Relaxed structures: ScTi3Fe8

In ScTi3Fe8, one Fe atom in 24 (site 1 of 4) was replaced by Mn, Cu or Mo. All runs used one cell of 36 atoms, in which the atoms and the lattice relaxed.

ScTi3Fe8 (R3m), spin-polarized, relaxed in r2SCAN (doubtful):
{"group": "R3m", "cell": {"a": 4.87, "c": 23.862}, "sites": [["Fe", "3a", 0, 0, 0.3125], ["Fe", "3a", 0, 0, 0.8126], ["Fe", "9b", 0.0008, 0.5004, 0.0636], ["Fe", "9b", 0.1671, 0.3342, 0.8949], ["Sc", "3a", 0, 0, 0.0001], ["Ti", "3a", 0, 0, 0.1257], ["Ti", "3a", 0, 0, 0.4999], ["Ti", "3a", 0, 0, 0.6242]]}

ScTi3Fe8 (R3m), spin-polarized, relaxed in PBEsol (doubtful):
{"group": "R3m", "cell": {"a": 4.735, "c": 23.215}, "sites": [["Fe", "3a", 0, 0, 0.3123], ["Fe", "3a", 0, 0, 0.8126], ["Fe", "9b", 0.0007, 0.5004, 0.0639], ["Fe", "9b", 0.1674, 0.3348, 0.8946], ["Sc", "3a", 0, 0, 0], ["Ti", "3a", 0, 0, 0.1261], ["Ti", "3a", 0, 0, 0.5001], ["Ti", "3a", 0, 0, 0.6239]]}

Mn substituting for Fe (site 1 of 4) in ScTi3Fe8 (R3m), 1 in 24, spin-polarized, relaxed in r2SCAN (doubtful):
36
Lattice="-7.3009 -4.2152 0.0008 7.3009 -4.2151 -0.0004 2.433 1.4047 7.9878" pbc="T T T"
Mn -4.867 -2.81 0.499
Fe -0.001 -2.809 0.499
Fe 4.867 -2.811 0.499
Ti 0.002 -5.621 1.022
Ti -2.436 -1.406 1.017
Ti 2.434 -1.403 1.021
Fe -2.432 -5.626 2.518
Fe 2.433 -5.621 2.544
Fe -6.082 -3.511 2.545
Fe -3.651 -3.513 2.545
Fe -1.213 -3.513 2.518
Fe 1.213 -3.509 2.518
Fe 3.652 -3.509 2.518
Fe 6.08 -3.512 2.518
Fe -0.002 -1.409 2.518
Ti 0.001 -5.621 4
Ti -2.436 -1.406 3.99
Ti 2.434 -1.403 4
Fe -2.43 -4.223 4.49
Fe 2.429 -4.208 4.49
Fe 0 0 4.49
Ti -4.865 -2.809 4.981
Ti -0.003 -2.809 4.973
Ti 4.866 -2.813 4.972
Fe 3.651 -4.918 6.438
Fe -2.434 -2.809 6.438
Fe -1.22 -0.705 6.437
Fe -1.213 -4.922 6.465
Fe 1.212 -4.919 6.464
Fe 2.432 -2.805 6.464
Fe 7.301 -2.807 6.464
Fe 1.22 -0.704 6.464
Fe 3.647 -0.706 6.464
Sc -4.866 -2.809 7.986
Sc -0.002 -2.81 7.983
Sc 4.866 -2.812 7.983

Mn substituting for Fe (site 1 of 4) in ScTi3Fe8 (R3m), 1 in 24, spin-polarized, relaxed in PBEsol (doubtful):
36
Lattice="-7.0984 -4.0983 0.0012 7.0986 -4.0985 -0.0006 2.3651 1.3655 7.7333" pbc="T T T"
Mn -4.733 -2.732 0.489
Fe 0 -2.732 0.487
Fe 4.733 -2.733 0.487
Ti 0.003 -5.466 0.99
Ti -2.37 -1.368 0.994
Ti 2.366 -1.363 0.989
Fe -2.366 -5.47 2.445
Fe 2.366 -5.469 2.441
Fe -5.912 -3.413 2.439
Fe -3.553 -3.414 2.442
Fe -1.178 -3.413 2.447
Fe 1.179 -3.412 2.444
Fe 3.554 -3.412 2.447
Fe 5.91 -3.412 2.446
Fe 0 -1.372 2.446
Ti 0.004 -5.467 3.862
Ti -2.37 -1.368 3.869
Ti 2.366 -1.362 3.862
Fe -2.364 -4.103 4.348
Fe 2.363 -4.094 4.347
Fe -0.001 -0.001 4.347
Ti -4.73 -2.731 4.81
Ti -0.004 -2.731 4.812
Ti 4.732 -2.736 4.811
Fe 1.181 -4.785 6.249
Fe 7.095 -2.73 6.249
Fe 1.183 -0.687 6.249
Fe 3.545 -0.684 6.248
Fe -1.181 -4.782 6.252
Fe 3.55 -4.783 6.257
Fe -2.367 -2.731 6.258
Fe 2.367 -2.73 6.252
Fe -1.185 -0.684 6.261
Sc 0.006 -2.736 7.733
Sc 4.732 -2.725 7.732
Sc 2.358 1.361 7.731

Cu substituting for Fe (site 1 of 4) in ScTi3Fe8 (R3m), 1 in 24, spin-polarized, relaxed in r2SCAN (doubtful):
36
Lattice="-7.3009 -4.2152 0.0007 7.3012 -4.2157 -0.0004 2.4331 1.4047 7.9718" pbc="T T T"
Sc -7.282 -4.204 0.006
Sc -2.453 -4.204 0.006
Sc 2.434 -4.239 0.006
Cu -4.867 -2.81 0.494
Fe 0 -2.81 0.498
Fe 4.868 -2.811 0.497
Ti -0.049 -5.594 1.016
Ti 2.432 -1.461 1.016
Ti -2.385 -1.377 1.01
Fe -2.436 -5.625 2.51
Fe 2.435 -5.63 2.543
Fe -6.074 -3.507 2.542
Fe -3.658 -3.507 2.543
Fe -1.217 -3.509 2.51
Fe 1.212 -3.513 2.51
Fe 3.653 -3.515 2.51
Fe 6.084 -3.511 2.51
Fe 0.002 -1.407 2.511
Ti -0.002 -5.619 3.99
Ti -2.432 -1.404 3.977
Ti 2.435 -1.408 3.989
Fe -2.427 -4.231 4.48
Fe 2.424 -4.202 4.479
Fe 0.003 0.002 4.479
Ti -4.865 -2.809 4.967
Ti -0.002 -2.81 4.97
Ti 4.867 -2.813 4.97
Fe 3.649 -4.919 6.412
Fe -2.436 -2.811 6.412
Fe -1.22 -0.704 6.41
Fe -1.214 -4.924 6.459
Fe 1.212 -4.918 6.458
Fe 2.43 -2.805 6.458
Fe 7.305 -2.807 6.457
Fe 1.222 -0.701 6.457
Fe 3.648 -0.707 6.458

Cu substituting for Fe (site 1 of 4) in ScTi3Fe8 (R3m), 1 in 24, spin-polarized, relaxed in PBEsol (doubtful):
36
Lattice="-7.0798 -4.0875 0.0013 7.0801 -4.0881 -0.0006 2.3589 1.3619 7.7711" pbc="T T T"
Cu -4.719 -2.724 0.482
Fe -0.001 -2.725 0.489
Fe 4.72 -2.727 0.488
Ti -0.042 -5.425 1.03
Ti 2.361 -1.412 1.03
Ti -2.317 -1.338 1.013
Fe -2.371 -5.454 2.453
Fe 2.361 -5.464 2.493
Fe -5.887 -3.399 2.494
Fe -3.551 -3.399 2.493
Fe -1.183 -3.397 2.454
Fe 1.171 -3.414 2.452
Fe 3.547 -3.414 2.453
Fe 5.903 -3.397 2.451
Fe 0.011 -1.365 2.452
Ti -0.007 -5.448 3.903
Ti -2.356 -1.36 3.861
Ti 2.358 -1.37 3.902
Fe -2.356 -4.101 4.367
Fe 2.35 -4.078 4.366
Fe 0.003 0.002 4.365
Ti -4.723 -2.727 4.842
Ti 0.002 -2.728 4.827
Ti 4.719 -2.723 4.827
Fe 3.547 -4.776 6.222
Fe -2.362 -2.716 6.223
Fe -1.188 -0.686 6.223
Fe -1.179 -4.769 6.29
Fe 1.179 -4.772 6.289
Fe 2.36 -2.725 6.29
Fe 7.079 -2.725 6.288
Fe 1.18 -0.682 6.289
Fe 3.537 -0.681 6.288
Sc 4.718 -2.751 7.762
Sc -4.695 -2.711 7.767
Sc -0.024 -2.714 7.763

Mo substituting for Fe (site 1 of 4) in ScTi3Fe8 (R3m), 1 in 24, spin-polarized, relaxed in r2SCAN (doubtful):
36
Lattice="-7.317 -4.2245 0.0016 7.3181 -4.2264 -0.0008 2.4377 1.4074 8.0062" pbc="T T T"
Mo -4.878 -2.816 0.508
Fe -0.002 -2.813 0.501
Fe 4.881 -2.822 0.5
Ti -0.017 -5.624 1.023
Ti -2.422 -1.399 1.024
Ti 2.439 -1.429 1.022
Fe -2.435 -5.643 2.525
Fe -1.213 -3.522 2.53
Fe 1.213 -3.514 2.524
Fe 3.661 -3.515 2.529
Fe 6.091 -3.523 2.529
Fe -0.005 -1.414 2.53
Fe 2.441 -5.618 2.562
Fe -6.111 -3.528 2.559
Fe -3.644 -3.528 2.563
Ti 0.005 -5.636 4.005
Ti -2.446 -1.412 4.009
Ti 2.439 -1.404 4.004
Fe -2.427 -4.246 4.502
Fe 2.428 -4.205 4.501
Fe -0.003 -0.001 4.501
Ti -4.876 -2.815 4.987
Ti -0.003 -2.817 4.984
Ti 4.878 -2.82 4.983
Fe 3.646 -4.925 6.444
Fe -2.441 -2.831 6.445
Fe -1.211 -0.699 6.448
Fe -1.212 -4.933 6.479
Fe 1.216 -4.933 6.474
Fe 2.44 -2.809 6.478
Fe 7.316 -2.814 6.472
Fe 1.222 -0.708 6.473
Fe 3.653 -0.707 6.474
Sc 0.029 -2.835 8.001
Sc 4.877 -2.784 8
Sc 2.408 1.39 7.998

Mo substituting for Fe (site 1 of 4) in ScTi3Fe8 (R3m), 1 in 24, spin-polarized, relaxed in PBEsol (doubtful):
36
Lattice="-7.1331 -4.1183 0.0001 7.1331 -4.1182 0 2.3777 1.3727 7.7677" pbc="T T T"
Mo -4.757 -2.746 0.492
Fe 0.001 -2.747 0.49
Fe 4.754 -2.744 0.49
Ti -0.035 -5.472 1.004
Ti -2.343 -1.353 1.006
Ti 2.377 -1.413 1.004
Fe -2.374 -5.5 2.453
Fe 2.38 -5.472 2.49
Fe -5.96 -3.441 2.481
Fe -3.549 -3.44 2.49
Fe -1.181 -3.429 2.46
Fe 1.183 -3.424 2.453
Fe 3.573 -3.426 2.459
Fe 5.936 -3.431 2.458
Fe -0.004 -1.38 2.458
Ti 0.008 -5.494 3.884
Ti -2.383 -1.376 3.884
Ti 2.379 -1.364 3.884
Fe -2.36 -4.146 4.367
Fe 2.362 -4.089 4.367
Fe -0.002 -0.001 4.367
Ti 4.755 -2.75 4.826
Ti -4.753 -2.744 4.831
Ti -0.004 -2.743 4.826
Fe 3.548 -4.796 6.244
Fe -2.379 -2.766 6.244
Fe -1.183 -4.807 6.283
Fe 1.185 -4.809 6.274
Fe 2.378 -2.739 6.283
Fe 7.132 -2.741 6.276
Fe -1.173 -0.677 6.254
Fe 1.192 -0.689 6.276
Fe 3.561 -0.687 6.274
Sc 0.038 -2.767 7.756
Sc 4.756 -2.702 7.756
Sc 2.337 1.349 7.757
